Relaxed structures: P21/c Bi2O3(010) on P42/mnm SnO2(101)

2 cells of Bi2O3(010) on 3 of SnO2(101), with [100] along [10-1]; the film is strained by +3.8% and −2.4% in the plane and +0.4% along its normal. The learned potential PET-MAD placed the film on the substrate, for up to three pairs of terminations. DFT then relaxed up to 6 Å on each side of the interface, with the rest of the substrate held and the rest of the film rigid, and the same atoms of each slab alone.

The strained slab of P21/c Bi2O3(010) alone (40 Bi and 60 O atoms), relaxed in r2SCAN+rVV10:
100
Lattice="0 5.7317 0 -14.2559 0 0 0 0 33.6" pbc="T T F"
O -3.468 0.324 7.12
O -10.595 3.188 7.12
Bi -4.421 2.173 7.199
Bi -11.549 5.038 7.199
O -9.969 0.235 8.243
O -2.841 3.102 8.243
Bi -7.42 0.315 8.347
Bi -0.291 3.18 8.347
O -12.628 1.276 8.514
O -5.5 4.143 8.515
O -5.473 1.38 8.897
O -12.6 4.244 8.896
Bi -10.575 2.176 8.974
Bi -3.447 5.043 8.974
O -8.102 2.179 9.095
O -0.975 5.044 9.095
Bi -13.534 0.307 10.153
O -0.467 2.244 10.206
Bi -6.406 3.175 10.155
O -7.595 5.112 10.206
O -11.173 0.767 11.162
O -4.045 3.634 11.162
Bi -2.948 1.764 11.262
Bi -10.076 4.63 11.262
Bi -7.136 0.661 12.416
O -4.6 0.819 12.358
Bi -0.008 3.527 12.416
O -11.728 3.685 12.358
O -9.054 2.706 12.525
O -1.926 5.571 12.525
O -2.008 2.612 12.982
O -9.136 5.477 12.982
Bi -11.049 1.804 13.116
Bi -3.921 4.67 13.116
O -13.582 1.643 13.157
O -6.455 4.509 13.157
Bi -1.012 0.703 14.264
Bi -8.14 3.569 14.264
O -7.013 1.671 14.386
O -14.141 4.537 14.386
O -3.449 0.24 15.166
O -10.577 3.106 15.166
Bi -4.577 2.138 15.288
Bi -11.705 5.004 15.288
O -10.019 0.206 16.4
Bi -7.482 0.372 16.438
O -2.891 3.072 16.4
Bi -0.355 3.238 16.438
O -12.698 1.18 16.572
O -5.57 4.046 16.572
O -5.491 1.274 17.027
O -12.618 4.14 17.027
Bi -10.698 2.083 17.158
O -8.168 2.246 17.201
Bi -3.571 4.949 17.158
O -1.04 5.112 17.201
Bi -13.608 0.32 18.313
Bi -6.48 3.186 18.313
O -0.486 2.217 18.435
O -7.614 5.083 18.435
O -11.176 0.784 19.21
O -4.048 3.65 19.21
Bi -2.917 1.752 19.334
Bi -10.045 4.618 19.334
O -4.603 0.811 20.438
O -11.731 3.677 20.438
Bi -7.136 0.651 20.484
Bi -0.009 3.517 20.484
O -9.054 2.706 20.617
O -1.926 5.571 20.617
O -2.008 2.612 21.073
O -9.136 5.477 21.073
O -13.582 1.643 21.249
Bi -11.049 1.804 21.208
O -6.455 4.509 21.249
Bi -3.921 4.67 21.208
Bi -0.986 0.699 22.333
Bi -8.114 3.565 22.333
O -7.004 1.694 22.442
O -14.132 4.56 22.442
O -3.468 0.209 23.381
O -10.596 3.075 23.381
Bi -4.667 2.155 23.45
Bi -11.795 5.02 23.45
O -10.082 0.295 24.489
O -2.954 3.161 24.489
Bi -7.628 0.288 24.637
Bi -0.5 3.154 24.637
O -12.724 1.073 24.715
O -5.596 3.939 24.715
O -5.554 1.164 25.087
O -12.682 4.03 25.087
Bi -10.783 2.151 25.255
Bi -3.655 5.017 25.255
O -8.226 2.222 25.384
O -1.098 5.088 25.384
Bi -13.775 0.297 26.419
Bi -6.647 3.163 26.419
O -0.483 2.137 26.495
O -7.611 5.003 26.495
